Relaxed structures: amorphous SiO2/HfO2 with an oxide layer of 75% Li and 25% Mg

Each slab has the added oxide between SiO2 below and HfO2 above. Learned potentials melted, quenched and relaxed it. DFT then relaxed only its middle, for up to 12 steps.

A slab (Hf24Li6Mg2O101Si24), relaxed in r2SCAN:
157
Lattice="10.5 0 0 0 10.5 0 0 0 28" pbc="T T F"
O 3.771 7.743 5.479
O 9.585 5.311 5.582
O 9.465 2.635 5.705
O 9.933 0.17 5.757
O 1.26 6.575 5.756
O 5.697 9.625 5.759
O 1.648 9.165 5.857
O 7.476 1.032 6.12
O 9.752 8.157 6.135
O 6.062 6.858 6.25
Si 2.315 7.725 6.175
Si 10.224 6.617 6.32
Si 5.131 8.196 6.266
Si 9.016 1.282 6.473
O 4.958 1.707 6.456
Si 9.757 3.975 6.51
Si 0.182 9.459 6.473
Si 6.038 0.501 6.582
O 5.662 4.224 6.824
O 0.708 3.971 7.228
Si 4.71 3.021 7.394
O 3.136 3.356 7.422
Si 5.891 5.716 7.424
O 8.655 4.036 7.699
O 2.402 7.455 7.785
O 4.741 8.423 7.837
O 9.818 6.382 7.892
O 0.458 9.829 8.049
O 6.136 0.165 8.142
O 9.345 1.273 8.094
Si 1.774 3.389 8.293
O 4.539 5.926 8.316
O 7.151 5.95 8.413
Si 8.667 5.42 8.533
Si 3.788 7.325 8.592
O 1.317 1.88 8.724
Si 0.189 0.711 8.882
O 5.104 2.772 8.938
O 1.907 4.29 9.601
Si 6.479 10.359 9.728
Li 9.525 8.992 9.855
O 9.169 5.274 10.035
O 7.947 9.874 9.993
O 3.572 7.701 10.145
O 10.444 0.299 10.387
Li 8.631 1.178 10.501
Si 5.322 2.563 10.499
O 6.342 1.298 10.556
O 5.464 9.348 10.568
O 5.889 3.977 11.049
Si 2.066 4.752 11.132
O 3.889 2.226 11.186
Si 9.797 6.189 11.228
O 5.73 6.666 11.225
O 9.549 7.734 11.18
Si 4.82 8.002 11.166
O 3.559 5.246 11.367
O 0.892 5.804 11.422
O 9.096 2.51 11.833
Si 5.145 5.224 11.782
O 1.761 3.517 12.213
Li 8.347 8.808 12.177
Mg 0.304 0.221 12.299
Si 2.968 2.33 12.549
O 9.121 5.369 12.488
O 2.117 0.973 12.663
O 4.315 8.317 12.707
Mg 10.264 3.676 12.904
Li 3.368 10.099 12.851
O 8.827 0.253 13.044
Si 8.335 1.857 13.102
O 5.279 5.119 13.346
O 6.804 2.226 13.412
O 7.831 7.391 13.728
O 3.913 2.742 13.767
Si 8.466 5.893 13.922
O 0.366 9.542 13.916
Si 3.963 7.935 14.318
O 9.403 2.285 14.369
O 7.528 4.712 14.443
O 2.975 9.275 14.513
Hf 5.714 3.595 14.58
O 3.209 6.585 14.639
O 9.863 5.828 14.774
O 7.246 10.287 14.963
Si 1.43 9.254 15.099
Hf 9.369 0.175 15.189
O 5.205 8.106 15.346
Li 8.715 3.723 15.466
Hf 7.237 8.309 15.456
O 1.111 0.064 16.03
O 1.315 7.92 15.977
O 9.233 8.814 15.993
O 7.011 2.737 16.134
O 4.752 4.664 16.206
O 4.618 2.008 16.259
O 1.542 2.735 16.299
O 7.952 6.664 16.367
Hf 10.189 6.88 16.456
Hf 6.356 0.764 16.56
Hf 3.058 5.848 16.581
Hf 2.776 1.176 16.687
O 8.466 0.874 16.921
O 1.113 5.452 16.917
O 4.059 10.109 17.222
O 6.678 9.325 17.331
O 9.23 4.326 17.377
Hf 4.828 3.416 17.887
Hf 1.054 3.617 17.935
O 3.44 7.196 17.948
Hf 8.207 2.672 17.96
Hf 4.905 8.514 18.039
O 3.062 4.423 18.105
Hf 7.875 5.801 18.123
O 6.632 4.251 18.294
Li 8.337 9.188 18.326
O 6.327 1.681 18.443
O 9.639 6.915 18.424
O 2.877 1.933 18.453
O 10.088 2.173 18.523
O 6.354 7.055 18.543
O 1.177 3.198 20.111
O 4.683 3.197 20.105
O 8.181 3.198 20.108
O 1.182 8.449 20.121
O 4.684 8.45 20.121
O 8.186 8.452 20.122
O 1.181 0.671 20.308
O 4.682 0.67 20.308
O 8.182 0.671 20.315
O 1.183 5.923 20.309
O 4.683 5.923 20.304
O 8.182 5.926 20.31
Hf 2.932 1.787 20.591
Hf 6.432 1.786 20.593
Hf 9.931 1.789 20.597
Hf 2.933 7.04 20.602
Hf 6.433 7.041 20.601
Hf 9.933 7.041 20.603
Hf 8.18 4.45 21.693
Hf 1.182 4.452 21.695
Hf 4.682 4.45 21.69
Hf 1.182 9.705 21.704
Hf 4.681 9.704 21.705
Hf 8.182 9.703 21.708
O 2.932 0.354 22.126
O 6.429 0.352 22.129
O 9.933 0.353 22.13
O 2.933 3.159 22.061
O 6.431 3.156 22.062
O 9.928 3.158 22.068
O 2.934 5.599 22.123
O 6.43 5.598 22.122
O 9.932 5.599 22.123
O 2.932 8.411 22.075
O 6.434 8.408 22.077
O 9.935 8.411 22.078

A slab (Hf24Li6Mg2O101Si24), relaxed in r2SCAN:
157
Lattice="10.5 0 0 0 10.5 0 0 0 28" pbc="T T F"
O 0.125 0.099 5.397
O 0.422 7.996 5.455
O 2.744 9.601 5.604
O 8.546 9.056 5.701
O 8.246 1.367 5.821
Si 1.164 9.407 5.863
O 7.656 3.997 6.006
O 8.871 6.288 5.964
Si 9.131 0.048 6.104
Si 9.46 7.758 6.184
O 6.388 6.367 6.541
O 4.395 0.877 6.554
O 4.925 8.612 6.619
Si 7.702 5.45 6.74
Si 7.792 2.586 6.811
Si 3.871 9.848 6.789
O 3.899 6.18 7.261
Si 5.206 7.167 7.302
O 3.931 3.467 7.365
O 6.352 2.299 7.465
O 1.158 9.436 7.474
Si 4.771 2.083 7.597
O 9.299 10.493 7.733
O 9.624 7.905 7.82
O 8.867 2.793 8.022
Si 3.706 4.853 8.197
O 7.91 5.144 8.346
Si 10.282 9.322 8.281
O 3.472 9.816 8.376
O 2.251 5.004 8.896
O 5.641 7.363 8.867
O 4.45 1.598 9.11
Si 8.786 3.986 9.133
Li 8.057 7.165 9.342
O 10.197 4.697 9.381
O 4.791 4.963 9.412
Si 3.615 0.353 9.646
O 0.093 9.504 9.834
O 2.085 0.742 9.959
Si 1.125 5.011 10.105
Si 5.246 6.363 10.104
O 8.063 8.648 10.219
O 7.923 3.411 10.338
O 1.27 6.596 10.525
Si 1.188 10.185 10.798
O 8.328 0.771 10.882
O 4.026 7.102 10.895
O 6.573 6.089 10.984
O 4.335 0.053 11.066
O 2.129 8.952 11.31
Si 8.026 9.713 11.342
Si 2.459 7.353 11.39
Si 7.796 2.21 11.455
O 1.033 4.191 11.51
O 6.209 1.942 11.797
O 0.584 0.554 11.999
O 6.518 9.801 12.044
Si 5.469 0.54 12.147
Mg 0.202 2.56 12.515
Si 7.19 5.955 12.518
O 8.72 2.717 12.637
O 8.798 6.001 12.725
Li 5.352 8.305 12.71
O 8.977 9.351 12.674
Mg 0.538 5.844 12.902
O 2.3 6.82 12.854
O 6.332 4.773 13.258
O 6.777 7.32 13.277
O 4.933 0.509 13.669
Hf 10.434 10.356 13.883
O 3.753 4.462 14.014
Li 2.128 8.213 14.081
O 0.093 7.426 14.161
Hf 8.534 7.865 14.17
O 10.338 1.659 14.292
O 4.207 8.37 14.319
Li 8.655 2.39 14.509
Si 5.293 4.625 14.497
O 1.151 4.811 14.587
O 1.813 10.176 14.62
O 2.334 2.372 14.67
Si 2.511 3.977 14.957
O 6.864 9.138 15.168
O 5.255 6.097 15.343
O 9.355 9.46 15.335
Hf 5.095 9.967 15.355
Si 2.12 1 15.527
O 5.717 3.437 15.463
Si 4.127 7.273 15.51
O 8.746 6.672 15.829
O 2.576 6.915 15.895
O 7.944 1.413 16.011
Hf 0.349 6.369 15.951
O 3.555 0.658 16.282
O 2.907 4.115 16.536
Hf 7.996 9.996 16.743
O 1.119 1.151 16.776
O 7.887 4.357 16.808
O 4.403 8.257 16.816
Hf 6.817 2.672 16.998
O 5.881 0.285 17.222
O 0.174 4.829 17.168
Hf 7.178 6.38 17.247
Li 1.328 3.245 17.452
O 0.706 7.69 17.457
O 7.481 8.278 17.726
O 5.488 5.505 17.929
Hf 2.596 7.821 17.928
O 9.48 10.079 18.136
O 5.146 2.656 18.185
Hf 4.139 0.936 18.266
Hf 9.24 4.137 18.349
Hf 3.978 4.37 18.256
Li 9.486 8.04 18.502
Hf 0.458 0.765 18.617
O 0.032 2.603 18.695
O 2.577 9.78 18.711
O 2.753 2.389 18.771
O 7.869 2.634 18.769
O 2.792 6.04 18.764
O 8.296 5.963 18.809
O 4.065 0.808 20.415
O 9.318 0.809 20.427
O 4.066 4.315 20.42
O 9.317 4.312 20.428
O 4.065 7.808 20.417
O 9.318 7.806 20.427
O 1.539 0.808 20.613
O 6.79 0.809 20.617
O 1.536 4.312 20.607
O 6.791 4.31 20.617
O 1.535 7.805 20.613
O 6.79 7.81 20.619
Hf 2.655 2.561 20.895
Hf 7.908 2.559 20.907
Hf 2.656 6.059 20.899
Hf 7.908 6.061 20.911
Hf 2.653 9.557 20.897
Hf 7.906 9.56 20.909
Hf 0.073 0.807 22.008
Hf 5.316 0.808 22.001
Hf 0.074 4.308 22.008
Hf 5.319 4.309 22.005
Hf 0.071 7.806 22.011
Hf 5.315 7.809 22.005
O 1.22 2.561 22.424
O 4.023 2.56 22.369
O 6.464 2.559 22.428
O 9.277 2.559 22.382
O 1.22 6.054 22.431
O 4.021 6.068 22.378
O 6.463 6.058 22.433
O 9.275 6.065 22.387
O 1.221 9.556 22.43
O 4.022 9.56 22.37
O 6.464 9.56 22.433
O 9.278 9.561 22.38

A slab (Hf24Li6Mg2O101Si24), relaxed in r2SCAN:
157
Lattice="10.5 0 0 0 10.5 0 0 0 28" pbc="T T F"
O 7.008 1.477 5.464
O 7.602 4.289 5.497
O 7.91 9.407 5.549
O 3.692 1.853 5.664
O 8.846 6.849 5.722
O 3.615 4.779 5.765
O 2.352 7.379 5.84
O 5.194 10.15 5.868
O 0.074 8.82 6.072
Si 6.789 10.482 6.108
Si 7.038 2.917 6.234
O 2.514 9.981 6.166
Si 9.007 8.393 6.275
Si 3.836 0.393 6.418
Si 3.943 3.288 6.419
Si 7.943 5.652 6.369
Si 2.973 6.073 6.587
Si 1.629 8.667 6.56
O 6.534 6.389 6.681
O 5.534 3.272 6.774
O 1.665 5.462 7.338
O 8.116 2.613 7.4
O 2.869 3.189 7.648
O 4.109 6.675 7.593
O 8.678 5.124 7.733
O 6.96 10.434 7.729
O 8.649 8.45 7.873
O 3.984 0.674 8.023
O 0.127 3.354 7.952
Si 5.672 6.67 8.013
Si 1.584 4.051 8.116
Si 9.042 3.619 8.248
O 1.655 8.47 8.187
Si 7.398 9.168 8.649
O 6.181 8.06 8.709
O 5.913 5.393 8.981
Si 3.816 0.417 9.601
O 1.775 4.34 9.707
O 8.768 3.497 9.837
Si 1.855 8.71 9.769
O 2.409 10.226 9.883
O 7.564 9.836 10.096
O 4.938 9.904 10.208
O 2.914 7.64 10.393
O 3.898 1.776 10.48
Si 6.035 5.144 10.562
O 0.501 8.72 10.647
O 5.807 3.588 10.866
O 7.553 5.511 11.06
Si 6.277 10.165 11.051
Si 8.776 4.408 11.198
Si 1.313 4.499 11.247
O 10.265 5.078 11.308
O 4.875 5.996 11.282
Si 5.024 2.35 11.533
O 6.19 1.181 11.614
Si 3.472 6.752 11.654
O 2.262 5.655 11.962
O 1.414 3.14 12.087
Si 0.271 9.261 12.19
O 9.217 9.782 12.248
O 6.566 9.126 12.292
O 1.258 0.041 12.485
O 8.455 3.548 12.525
O 4.222 2.81 12.85
O 3.861 7.618 12.934
Li 8.919 1.536 13.002
Hf 2.309 1.663 13.14
Li 2.603 9.062 13.167
Si 7.926 9.504 13.18
O 0.555 8.118 13.259
Li 0.955 6.295 13.517
O 3.83 0.323 13.561
Mg 5.672 7.691 13.903
O 7.695 0.384 13.968
Li 5.185 4.174 14.012
O 7.979 8.367 14.317
Hf 8.551 3.881 14.549
O 9.599 2.293 14.599
O 9.873 5.407 14.618
Li 9.612 7.425 14.636
O 5.897 5.936 14.826
O 1.641 1.784 14.923
O 2.936 9.039 15.008
Si 4.159 10.153 14.972
O 6.587 3.241 15.114
O 5.558 9.375 15.053
O 1.707 6.47 15.3
Si 2.581 7.697 15.821
Hf 7.537 10.008 15.863
O 4.098 0.686 16.274
Hf 0.18 1.929 16.308
O 9.367 0.241 16.484
O 4.142 4.027 16.501
O 4.005 7.102 16.485
Hf 5.574 2.363 16.575
O 9.271 3.897 16.561
Hf 0.245 5.514 16.568
O 9.83 7.277 16.649
Hf 5.531 5.589 16.701
O 6.83 0.935 17.101
O 1.283 3.556 17.085
O 1.914 8.382 17.169
O 7.298 8.678 17.279
Li 0.257 9.476 17.307
O 1.347 0.681 17.562
O 7.244 5.936 17.666
O 6.363 3.632 17.823
O 1.815 5.818 18.05
Hf 3.133 0.406 18.15
Hf 2.905 4.061 18.119
Hf 8.561 7.495 18.162
Hf 8.267 4.024 18.302
Mg 8.559 0.443 18.393
Hf 3.124 7.348 18.385
O 3.965 2.2 18.561
O 9.307 2.269 18.679
O 9.586 5.584 18.697
O 4.33 5.673 18.675
O 4.035 9.186 18.743
O 9.551 9.182 18.806
O 3.007 0.447 20.38
O 8.256 0.43 20.379
O 3.007 3.941 20.373
O 8.257 3.931 20.374
O 3.006 7.45 20.376
O 8.256 7.434 20.377
O 0.286 0.441 20.575
O 5.536 0.438 20.572
O 0.286 3.938 20.575
O 5.536 3.938 20.569
O 0.284 7.443 20.576
O 5.536 7.441 20.571
Hf 4.421 2.189 20.858
Hf 9.672 2.188 20.861
Hf 4.424 5.69 20.855
Hf 9.674 5.687 20.86
Hf 4.419 9.191 20.862
Hf 9.67 9.19 20.864
Hf 1.756 0.443 21.966
Hf 7.005 0.433 21.963
Hf 1.761 3.941 21.961
Hf 7.009 3.933 21.959
Hf 1.758 7.444 21.963
Hf 7.007 7.434 21.962
O 3.054 2.196 22.335
O 8.301 2.182 22.332
O 3.057 5.693 22.327
O 8.306 5.678 22.332
O 3.052 9.195 22.337
O 8.301 9.179 22.338
O 0.611 2.193 22.391
O 5.86 2.187 22.386
O 0.616 5.693 22.386
O 5.863 5.687 22.383
O 0.609 9.195 22.392
O 5.859 9.186 22.39

A slab (Hf24Li6Mg2O101Si24), relaxed in r2SCAN:
157
Lattice="10.5 0 0 0 10.5 0 0 0 28" pbc="T T F"
O 0.666 5.363 5.481
O 9.705 2.914 5.563
O 4.953 0.424 5.922
O 2.442 7.147 5.851
O 10.183 0.298 5.99
O 7.594 1.298 6.001
O 0.193 8.203 6.087
O 2.316 9.972 6.088
Si 9.18 1.547 6.339
Si 10.303 4.247 6.296
O 4.221 5.457 6.329
Si 0.956 6.766 6.304
O 5.508 2.968 6.457
O 4.506 8.368 6.549
Si 6.073 1.426 6.604
O 6.653 5.391 6.594
Si 0.749 9.684 6.553
Si 3.874 9.891 6.624
O 9.153 5.271 6.755
Si 3.725 6.947 6.787
Si 5.353 4.503 6.974
O 0.578 3.699 7.618
Si 7.882 5.614 7.6
O 9.308 1.839 7.938
O 0.909 6.389 7.903
O 6.154 0.969 8.169
O 0.769 9.697 8.186
O 3.804 10.355 8.188
O 7.91 7.113 8.25
O 3.369 6.848 8.383
O 5.13 4.514 8.595
Si 10.492 2.656 8.713
O 7.689 4.542 8.821
Si 4.909 0.551 9.138
O 1.204 1.643 9.091
Si 2.011 6.292 9.089
O 2.435 4.557 9.32
O 3.928 2.018 9.552
Si 0.957 10.487 9.577
Si 2.689 3.015 9.804
Si 6.318 4.581 9.775
Si 7.671 7.16 9.897
O 10.057 3.279 10.119
O 6.488 6.123 10.337
O 2.304 10.047 10.329
O 1.329 6.852 10.426
O 7.052 8.576 10.384
O 5.634 0.221 10.527
O 9.122 6.737 10.503
O 10.206 10.396 10.486
O 6.104 3.595 10.984
O 1.928 2.941 11.218
O 4.356 8.739 11.178
Si 5.899 9.254 11.341
Li 9.072 0.915 11.376
Si 10.481 6.554 11.386
Si 0.391 3.461 11.546
Si 3.129 9.704 11.683
Li 5.144 2.073 11.816
O 0.241 5.019 11.883
Li 0.104 9.385 12.182
O 3.533 0.621 12.376
O 10.167 2.488 12.576
O 10.336 7.511 12.643
O 2.204 8.898 12.724
O 6.347 9.373 12.844
Li 6.09 4.266 12.871
O 9.436 0.091 13.006
Li 8 9.693 13.515
O 4.935 2.781 13.554
Si 10.037 1.341 13.782
O 2.217 3.323 13.814
O 4.392 7.75 13.844
Hf 2.883 1.487 14.097
Si 2.902 8.311 14.15
O 8.118 8.161 14.432
O 0.958 0.996 14.471
O 2.028 6.977 14.454
O 6.725 5.898 14.673
Hf 9.925 7.385 14.719
Hf 6.135 7.791 14.748
O 8.944 1.87 14.828
Hf 2.003 4.926 14.977
O 0.042 5.402 15.022
Si 5.031 3.034 15.143
O 3.057 9.67 15.06
O 4.079 4.356 15.537
O 4.164 1.714 15.724
O 6.542 3.262 15.656
O 0.309 8.786 15.717
O 1.306 3.572 16.445
O 5.972 9.28 16.405
O 8.966 6.682 16.507
O 5.248 6.776 16.538
Hf 8.282 2.317 16.59
Hf 7.066 5.458 16.639
Mg 3.695 10.401 16.797
O 8.601 9.67 16.894
O 2.061 5.862 16.964
Hf 0.251 10.318 17.003
O 8.632 4.178 17.056
Hf 10.45 5.18 17.168
Si 7.093 10.073 17.312
O 1.988 0.742 17.427
O 6.838 1.153 17.42
O 9.966 1.629 17.46
Hf 4.018 5.147 17.473
O 5.854 4.423 17.89
Hf 1.541 2.609 18.174
O 7.179 6.815 18.262
Hf 5.282 7.928 18.299
Hf 8.932 7.885 18.253
Li 5.291 2.688 18.53
O 3.349 3.568 18.534
O 10.483 6.662 18.538
O 3.942 9.379 18.474
Mg 1.899 6.991 18.735
O 0.01 9.329 18.673
O 0.233 4.002 18.78
O 3.825 6.602 18.795
O 6.977 9.318 18.753
O 1.822 2.794 20.397
O 5.325 2.791 20.392
O 8.823 2.795 20.392
O 1.83 8.044 20.379
O 5.325 8.043 20.39
O 8.824 8.045 20.383
O 1.828 0.074 20.576
O 5.329 0.07 20.588
O 8.826 0.072 20.583
O 1.83 5.319 20.581
O 5.327 5.319 20.582
O 8.828 5.322 20.58
Hf 0.076 4.207 20.876
Hf 3.578 4.203 20.876
Hf 7.077 4.205 20.871
Hf 0.077 9.46 20.862
Hf 3.577 9.456 20.868
Hf 7.078 9.457 20.873
Hf 1.826 1.539 21.977
Hf 5.328 1.542 21.977
Hf 8.827 1.543 21.976
Hf 1.83 6.796 21.965
Hf 5.329 6.79 21.972
Hf 8.829 6.795 21.968
O 7.075 2.836 22.346
O 0.078 8.09 22.332
O 3.572 8.088 22.343
O 7.081 8.085 22.345
O 0.079 0.395 22.393
O 3.573 0.393 22.396
O 7.08 0.394 22.404
O 0.07 2.839 22.354
O 3.577 2.836 22.352
O 3.58 5.645 22.397
O 7.078 5.643 22.396
O 0.079 5.65 22.395

A slab (Hf24Li6Mg2O101Si24), relaxed in r2SCAN:
157
Lattice="10.5 0 0 0 10.5 0 0 0 28" pbc="T T F"
O 9.567 7.525 5.333
O 6.724 8.22 5.311
O 1.742 6.793 5.788
O 4.538 7.1 5.832
Si 8.147 7.855 6.101
Si 5.357 8.448 6.25
Si 0.199 6.823 6.311
O 7.968 3.675 6.481
O 10.166 5.298 6.56
Si 3.17 6.574 6.561
O 4.016 9.436 6.592
O 6.979 1.038 6.773
O 5.403 3.307 6.761
O 3.407 5.007 6.812
O 7.877 6.436 6.945
O 8.493 9.266 6.883
Si 6.842 2.643 7.109
Si 8.683 5.002 7.167
O 6.141 8.973 7.607
Si 7.304 10.127 7.594
Si 4.506 4.257 7.728
O 0.11 7.643 7.713
O 3.148 7.397 7.965
Si 3.329 9.028 8.04
O 1.824 9.548 8.29
O 5.345 5.358 8.641
O 6.963 2.756 8.719
O 3.683 3.305 8.739
O 8.854 4.557 8.74
Si 0.592 8.653 8.877
O 7.638 0.006 9.121
O 9.391 1.949 9.366
O 4.172 9.455 9.356
O 10.077 9.801 9.36
Si 8.358 3.214 9.458
Si 9.05 0.427 9.794
Si 5.147 5.792 10.197
O 0.684 7.671 10.19
Si 3.377 3.418 10.335
O 4.242 7.097 10.374
O 1.815 3.756 10.483
Si 4.296 8.644 10.781
O 8.138 3.785 10.937
O 4.275 4.641 10.861
O 6.568 5.929 10.928
O 9.018 0.628 11.4
O 9.05 6.368 11.389
O 3.69 2.325 11.544
Si 7.899 5.274 11.565
Si 0.073 7.015 11.591
O 5.662 8.755 11.632
O 3.131 9.082 11.827
Si 1.226 4.097 11.973
O 0.905 5.674 11.993
O 0.155 3.012 12.361
Li 0.491 1.178 12.458
Si 8.034 0.938 12.643
O 6.965 2.153 12.623
O 0.108 8.033 12.785
O 7.346 10.034 12.864
Si 3.735 3.012 13.076
O 2.447 4.038 13.129
O 7.608 4.783 13.135
Si 5.999 9.237 13.148
O 5.099 3.916 13.196
Si 3.141 9.717 13.344
O 1.817 0.136 13.495
Si 6.617 3.505 13.512
O 4.722 10.256 13.54
Li 9.599 3.166 13.797
O 9.034 1.255 13.883
Mg 0.785 9.004 14.226
O 3.676 2.047 14.339
O 6.137 8.174 14.342
O 2.926 8.624 14.557
Li 1.264 4.964 14.795
Li 4.464 7.358 14.774
Li 2.004 1.313 15.085
O 6.777 3.132 15.054
O 10.111 4.257 15.093
Mg 5.215 1.072 15.203
Li 8.689 5.551 15.187
O 9.741 9.715 15.216
Si 8.67 0.463 15.325
O 7.069 0.1 15.373
O 8.283 7.257 16.325
O 9.024 1.618 16.416
Hf 6.726 8.583 16.447
O 4.792 7.628 16.587
O 1.301 7.653 16.603
O 4.674 10.212 16.606
O 1.516 2.382 16.657
O 4.808 2.335 16.789
O 1.58 4.894 16.75
O 4.799 4.895 16.797
O 1.431 10.184 16.755
Hf 10.255 3.598 16.945
O 8.297 4.59 16.928
Hf 6.46 3.677 17.029
Hf 3.092 8.862 16.973
Hf 10.207 8.905 17.141
Hf 3.161 3.57 17.261
O 8.314 9.673 17.29
Hf 8.316 6.215 18.219
Hf 1.347 6.275 18.246
Hf 4.894 0.883 18.316
Hf 1.372 1.058 18.321
O 6.819 2.17 18.262
Hf 4.87 6.347 18.277
O 6.641 7.44 18.263
Hf 8.386 0.892 18.364
O 3.083 7.429 18.444
O 10.137 2.154 18.536
O 10.03 7.372 18.452
O 10.211 4.888 18.639
O 3.118 2.163 18.673
O 6.534 4.939 18.744
O 3.165 10.103 18.713
O 3.129 4.909 18.79
O 10.274 10.129 18.771
O 6.507 10.24 18.821
O 1.369 0.81 20.429
O 4.881 0.811 20.426
O 8.374 0.816 20.426
O 1.377 6.059 20.422
O 4.872 6.061 20.424
O 8.373 6.064 20.421
O 1.375 3.53 20.617
O 4.874 3.532 20.614
O 8.374 3.537 20.622
O 1.372 8.782 20.619
O 4.873 8.784 20.623
O 8.373 8.787 20.618
Hf 3.124 4.648 20.905
Hf 10.125 4.648 20.904
Hf 6.623 4.65 20.904
Hf 3.123 9.896 20.909
Hf 6.623 9.902 20.911
Hf 10.123 9.902 20.91
Hf 1.373 2.063 22.012
Hf 4.875 2.064 22.008
Hf 8.373 2.064 22.013
Hf 1.372 7.309 22.007
Hf 4.872 7.311 22.01
Hf 8.372 7.314 22.006
O 3.126 0.767 22.379
O 6.628 0.769 22.387
O 10.121 0.768 22.387
O 3.124 3.209 22.435
O 6.621 3.212 22.433
O 10.125 3.211 22.436
O 3.124 6.015 22.38
O 6.622 6.018 22.378
O 10.126 6.018 22.376
O 3.12 8.458 22.438
O 6.623 8.46 22.436
O 10.121 8.459 22.434

A slab (Hf24Li6Mg2O101Si24), relaxed in r2SCAN:
157
Lattice="10.5 0 0 0 10.5 0 0 0 28" pbc="T T F"
O 8.241 4.316 5.472
O 5.349 4.508 5.605
O 0.232 5.026 5.591
O 10.277 2.437 5.994
O 2.716 5.594 6.005
O 0.695 7.567 6.062
Si 9.689 3.949 6.178
O 0.072 10.287 6.24
Si 6.854 4.629 6.287
O 8.18 1.117 6.434
Si 1.188 6.043 6.409
O 2.595 9.152 6.421
Si 3.985 4.705 6.53
O 5.634 1.477 6.654
Si 0.996 9.025 6.728
Si 9.772 1.103 6.792
O 3.477 3.138 6.769
O 6.851 6.189 6.797
O 5.046 8.304 7.233
Si 7.044 1.832 7.349
O 6.988 3.467 7.438
Si 4.295 1.884 7.466
Si 3.743 9.258 7.57
Si 5.669 6.847 7.736
Li 8.514 7.718 7.739
O 3.729 0.395 7.783
O 9.613 4.097 7.805
O 4.532 5.652 7.781
O 0.929 5.877 8.02
O 8.463 9.39 8.168
O 0.747 9.041 8.339
O 9.845 1.242 8.443
O 7.288 1.22 8.845
Si 10.188 5.199 8.843
O 4.702 2.615 8.851
Si 8.572 0.198 9.014
O 3.22 8.6 8.963
O 8.946 6.193 9.128
O 6.398 7.083 9.161
Li 0.679 2.357 9.594
Si 1.722 8.974 9.64
O 2.323 2.942 9.965
Si 7.63 6.483 10.111
Si 3.874 2.94 10.214
O 0.093 4.61 10.288
O 2.042 10.327 10.493
O 8.894 0.003 10.552
O 0.786 7.998 10.581
O 4.703 4.152 10.905
O 7.178 5.148 10.888
O 8.378 7.637 10.979
O 4.159 1.589 11.163
Si 9.93 7.809 11.509
Si 2.946 0.608 11.623
Si 5.816 4.893 11.841
Si 0.698 4.992 11.797
O 2.199 5.384 11.887
Li 3.59 6.528 11.946
Li 5.785 0.73 12.179
Si 8.901 10.498 12.165
O 5.376 6.323 12.331
O 10.22 6.365 12.299
O 3.92 10.049 12.394
O 9.799 1.31 12.49
O 9.769 9.095 12.484
O 1.919 1.336 12.632
O 0.462 3.649 12.744
O 7.443 0.032 12.781
O 6.08 3.9 13.134
Si 0.534 2.071 13.176
O 3.193 7.763 13.35
Li 2.445 4.676 13.706
Si 4.074 9.117 13.724
Li 5.91 6.961 14.019
O 5.568 8.799 14.123
O 1.34 5.968 14.486
O 0.966 8.448 14.515
Si 5.34 3.787 14.605
Si 2.16 7.344 14.578
Mg 7.254 9.733 14.589
O 0.6 1.719 14.744
O 4.003 4.732 14.725
O 8.856 5.218 14.738
Hf 9.891 6.837 14.653
O 5 2.25 14.962
O 3.327 9.823 14.985
Mg 1.389 10.326 14.957
O 8.4 8.065 15.113
O 8.955 10.488 15.314
O 6.15 4.477 15.866
O 3.139 7.268 15.872
O 7.973 2.465 16.133
Hf 9.667 1.557 16.45
Hf 8.232 4.378 16.37
O 10.359 7.208 16.632
O 5.748 10.362 16.601
O 5.394 7.154 16.697
O 0.551 10.29 16.711
O 10.287 3.582 16.79
Hf 4.099 5.435 16.752
Hf 9.255 9.065 16.786
Hf 4.505 1.743 16.876
Hf 4.154 8.89 16.867
O 3.233 3.28 17.192
O 3.18 0.365 17.358
O 2.295 5.554 17.636
O 8.595 0.429 17.778
O 7.84 5.603 17.842
O 7.651 8.577 17.924
Hf 1.276 3.725 18.113
O 2.494 8.517 18.061
Hf 1.029 7.008 18.251
Hf 6.521 6.895 18.36
Hf 1.542 10.341 18.449
Hf 6.744 10.429 18.386
O 0.684 1.756 18.51
O 5.521 1.631 18.58
O 5.018 5.44 18.582
O 10.478 8.821 18.697
O 5.208 8.852 18.692
O 0.115 5.27 18.767
O 3.369 0.008 20.285
O 8.619 0.01 20.287
O 3.371 3.514 20.286
O 8.621 3.508 20.287
O 3.37 7.009 20.286
O 8.62 7.012 20.286
O 0.647 0.008 20.483
O 5.9 0.01 20.483
O 0.651 3.509 20.482
O 5.899 3.509 20.484
O 0.649 7.005 20.483
O 5.899 7.011 20.481
Hf 4.787 1.759 20.767
Hf 10.036 1.759 20.769
Hf 4.785 5.26 20.769
Hf 10.036 5.257 20.769
Hf 4.785 8.761 20.768
Hf 10.034 8.757 20.768
Hf 2.122 0.007 21.87
Hf 7.373 0.009 21.873
Hf 2.123 3.509 21.872
Hf 7.373 3.509 21.873
Hf 2.123 7.006 21.872
Hf 7.371 7.01 21.871
O 3.419 1.761 22.238
O 8.67 1.762 22.244
O 3.419 5.262 22.244
O 8.667 5.26 22.241
O 3.42 8.759 22.243
O 8.671 8.759 22.244
O 0.978 1.759 22.295
O 6.227 1.759 22.298
O 0.976 5.257 22.299
O 6.226 5.261 22.296
O 0.978 8.757 22.293
O 6.228 8.762 22.295
